Relaxed structures from a DFT study of NH3 adsorbed on bare amorphous Al2O3

They can include metastable forms and reference structures, such as a clean host or a free molecule. Learned potentials proposed many of the starting structures, and made any amorphous part.

A slab (Al36H9NO57), relaxed in r2SCAN+rVV10 with the first 52 atoms held:
103
Lattice="10.3634 0 0 -0.0736 10.699 0 0 0 27" pbc="T T F"
H 0.559 4.656 5
H 9.607 0.713 5.199
H 5.632 10.403 5.731
O 0.467 5.129 5.829
O 9.748 10.666 5.761
H 9.216 6.821 6.071
O 5.081 10.394 6.52
H 5.85 3.325 6.611
H 1.074 0.032 6.696
O 8.667 6.339 6.703
O 9.895 2.857 6.856
O 7.309 9.059 6.923
O 7.394 1.112 7.008
O 5.21 2.731 7.013
O 2.407 3.369 7.13
Al 9.449 4.684 7.081
Al 1.776 5.05 7.104
O 2.843 6.349 7.106
Al 8.641 10.293 7.097
O 1.708 0.529 7.281
Al 1.059 2.227 7.485
Al 5.694 1.061 7.626
O 7.882 4.029 7.639
O 9.609 8.793 7.656
Al 8.473 2.212 7.85
Al 5.698 9.097 7.78
Al 8.071 7.673 7.858
O 3.776 9.044 8.201
Al 3.864 3.176 8.336
O 0.419 4.942 8.326
O 9.387 0.712 8.424
Al 3.141 7.388 8.432
O 4.031 1.361 8.509
O 6.329 7.542 8.528
Al 2.936 10.63 8.5
O 5.972 10.427 8.972
Al 6.879 4.149 9.114
O 0.801 2.328 9.245
O 5.134 4.168 9.174
Al 10.305 8.272 9.16
O 1.593 7.613 9.329
O 9.011 7.104 9.36
O 7.605 2.534 9.503
O 2.728 4.054 9.619
Al 0.226 0.58 9.739
O 4.096 6.629 9.674
Al 0.954 4.024 9.782
O 1.936 10.629 9.955
O 7.274 5.504 10.122
Al 5.875 6.843 10.183
O 9.971 9.604 10.252
Al 4.009 4.947 10.604
Al 5.886 10.11 10.68
Al 8.945 6.035 10.778
Al 8.093 1.833 10.997
O 10.148 4.616 10.998
Al 1.827 7.176 11.054
O 6.291 8.395 11.148
O 9.775 1.367 11.179
O 7.242 0.376 11.478
O 0.102 7.344 11.497
O 2.461 5.628 11.613
O 5.209 5.947 11.647
O 4.393 10.533 11.551
O 4.564 3.486 11.713
Al 2.521 10.351 11.694
O 2.535 8.51 11.949
Al 10.086 9.02 11.928
O 2.342 1.486 12.227
O 7.579 2.807 12.413
Al 0.591 1.373 12.522
O 8.52 5.816 12.497
O 0.764 10.312 12.557
Al 3.492 2.628 12.84
Al 6.908 8.344 12.827
O 8.539 9.067 12.776
Al 5.92 3.274 12.856
Al 9.893 4.649 12.881
Al 7.786 10.634 13.141
O -0.003 2.881 13.191
Al 4.845 0.04 13.33
Al 2.392 5.378 13.374
Al 5.131 6.056 13.368
O 4.997 1.805 13.521
O 6.273 9.863 13.597
O 0.716 5.58 13.797
Al 2.683 8.364 13.772
Al 8.723 2.64 13.865
O 2.947 3.86 13.877
O 6.086 4.654 13.934
O 3.532 6.69 13.907
O 6.447 7.086 13.864
O 3.425 9.914 13.967
Al 7.744 5.756 14.148
O 8.661 0.981 14.19
O 8.707 4.239 14.447
O 1.198 8.121 14.587
Al 0.1 6.861 14.902
O 8.781 6.812 15.095
H 0.154 5.094 16.608
N 0.664 5.975 16.606
H 1.654 5.765 16.695
H 0.376 6.494 17.429
